Relaxed structures: Fm-3m YSe(100) on I4/mcm Fe2B(101)

4 cells of YSe(100) on 4 of Fe2B(101), with [011] along [1-1-1]; the film is strained by +2.7% and −0.8% in the plane and +0.0% along its normal. The learned potential PET-MAD placed the film on the substrate, for up to three pairs of terminations. DFT then relaxed up to 6 Å on each side of the interface, with the rest of the substrate held and the rest of the film rigid, and the same atoms of each slab alone.

The interface (28 B, 56 Fe, 20 Se and 20 Y atoms), relaxed in r2SCAN+rVV10:
124
Lattice="4.168 0 0 0.1164 16.1121 0 0 0 38.4" pbc="T T F"
Fe 1.745 3.475 7.039
Fe 2.816 7.503 7.039
Fe 3.887 11.531 7.039
Fe 0.79 15.559 7.039
B 1.723 1.325 7.309
B 2.794 5.353 7.309
B 3.865 9.381 7.309
B 0.768 13.409 7.309
Fe 3.807 1.857 7.578
Fe 0.71 5.885 7.578
Fe 1.781 9.913 7.578
Fe 2.852 13.941 7.578
Fe 3.807 3.998 8.664
Fe 0.71 8.025 8.664
Fe 1.781 12.053 8.664
Fe 2.852 16.081 8.664
B 0.652 0.501 8.933
B 1.723 4.529 8.933
B 2.794 8.557 8.933
B 3.865 12.585 8.933
Fe 1.701 2.379 9.203
Fe 2.772 6.407 9.203
Fe 3.844 10.435 9.203
Fe 0.747 14.463 9.203
Fe 3.771 1.828 10.288
Fe 0.673 5.856 10.288
Fe 1.745 9.884 10.288
Fe 2.816 13.912 10.288
B 0.652 3.706 10.558
B 1.723 7.734 10.558
B 2.794 11.762 10.558
B 3.865 15.79 10.558
Fe 1.665 0.209 10.827
Fe 2.736 4.238 10.827
Fe 3.807 8.266 10.827
Fe 0.71 12.294 10.827
Fe 1.665 2.35 11.913
Fe 2.736 6.378 11.913
Fe 3.807 10.406 11.913
Fe 0.71 14.434 11.913
B 3.749 2.882 12.182
B 0.652 6.91 12.182
B 1.723 10.938 12.182
B 2.794 14.966 12.182
Fe 3.724 0.724 12.445
Fe 0.626 4.745 12.434
Fe 1.712 8.778 12.441
Fe 2.777 12.809 12.445
Fe 1.616 0.191 13.549
Fe 2.682 4.236 13.547
Fe 3.783 8.242 13.534
Fe 0.681 12.273 13.538
B 3.797 6.125 13.731
B 2.689 2.088 13.765
B 0.687 10.127 13.774
B 1.746 14.16 13.791
Fe 0.586 2.581 14.093
Fe 1.691 6.591 14.08
Fe 2.764 10.638 14.077
Fe 3.819 14.663 14.088
Fe 3.609 0.693 15.128
Fe 0.489 4.74 15.116
Fe 1.673 8.736 15.095
Fe 2.722 12.78 15.131
B 3.756 9.257 15.424
B 0.652 13.292 15.442
B 1.528 1.203 15.468
B 2.555 5.217 15.509
Fe 2.606 3.08 15.702
Fe 3.752 7.065 15.726
Fe 0.684 11.129 15.72
Fe 1.695 15.172 15.751
Fe 0.508 2.56 16.769
Fe 2.782 10.601 16.812
Fe 3.797 14.63 16.77
B 0.536 0.487 16.893
B 1.497 4.473 16.909
Fe 1.627 6.599 16.867
B 2.804 8.507 16.864
B 3.855 12.557 16.879
Fe 0.755 9.029 17.198
Fe 2.643 1.075 17.333
Fe 3.591 4.824 17.32
Fe 1.782 13.035 17.29
Y 3.797 7.438 19.062
Y 4.222 11.363 19.157
Y 0.587 15.38 19.207
Y 0.639 3.149 19.433
Se 2.607 1.131 19.92
Se 2.683 5.036 19.873
Se 1.868 9.324 19.943
Se 2.283 13.269 19.904
Se 0.245 3.104 22.61
Se 0.203 7.143 22.594
Se 0.18 11.186 22.617
Se 0.277 15.2 22.6
Y 2.291 1.102 22.748
Y 2.328 5.123 22.701
Y 2.261 9.159 22.726
Y 2.297 13.183 22.729
Se 2.245 1.111 25.55
Y 0.176 3.125 25.55
Se 2.274 5.139 25.55
Y 0.205 7.153 25.55
Se 2.303 9.167 25.55
Y 0.234 11.181 25.55
Se 2.333 13.195 25.55
Y 0.263 15.209 25.55
Se 0.175 3.122 28.341
Se 0.204 7.15 28.341
Se 0.233 11.178 28.341
Se 0.262 15.206 28.341
Y 2.246 1.105 28.476
Y 2.275 5.134 28.476
Y 2.304 9.162 28.476
Y 2.333 13.19 28.476
Y 0.174 3.122 31.058
Y 0.203 7.15 31.058
Y 0.232 11.178 31.058
Y 0.262 15.206 31.058
Se 2.244 1.109 31.438
Se 2.273 5.137 31.438
Se 2.302 9.165 31.438
Se 2.332 13.193 31.438

The strained slab of Fm-3m YSe(100) alone (20 Se and 20 Y atoms), relaxed in r2SCAN+rVV10:
40
Lattice="4.168 0 0 0.1164 16.1121 0 0 0 25.6" pbc="T T F"
Se 2.194 1.09 6.858
Se 2.224 5.118 6.858
Se 2.253 9.146 6.858
Se 2.282 13.174 6.858
Y 0.125 3.104 7.292
Y 0.154 7.132 7.292
Y 0.183 11.16 7.292
Y 0.212 15.188 7.292
Y 2.196 1.089 9.83
Y 2.225 5.117 9.83
Y 2.254 9.145 9.83
Y 2.284 13.173 9.83
Se 0.127 3.103 10.014
Se 0.156 7.131 10.014
Se 0.185 11.159 10.014
Se 0.214 15.187 10.014
Se 2.198 1.092 12.804
Y 0.128 3.106 12.804
Se 2.227 5.12 12.804
Y 0.157 7.134 12.804
Se 2.256 9.148 12.804
Y 0.186 11.162 12.804
Se 2.285 13.176 12.804
Y 0.216 15.19 12.804
Se 0.127 3.103 15.595
Se 0.156 7.131 15.595
Se 0.186 11.159 15.595
Se 0.215 15.187 15.595
Y 2.198 1.087 15.73
Y 2.227 5.115 15.73
Y 2.256 9.143 15.73
Y 2.285 13.171 15.73
Y 0.127 3.103 18.312
Y 0.156 7.131 18.312
Y 0.185 11.159 18.312
Y 0.214 15.187 18.312
Se 2.197 1.09 18.692
Se 2.226 5.118 18.692
Se 2.255 9.146 18.692
Se 2.284 13.174 18.692
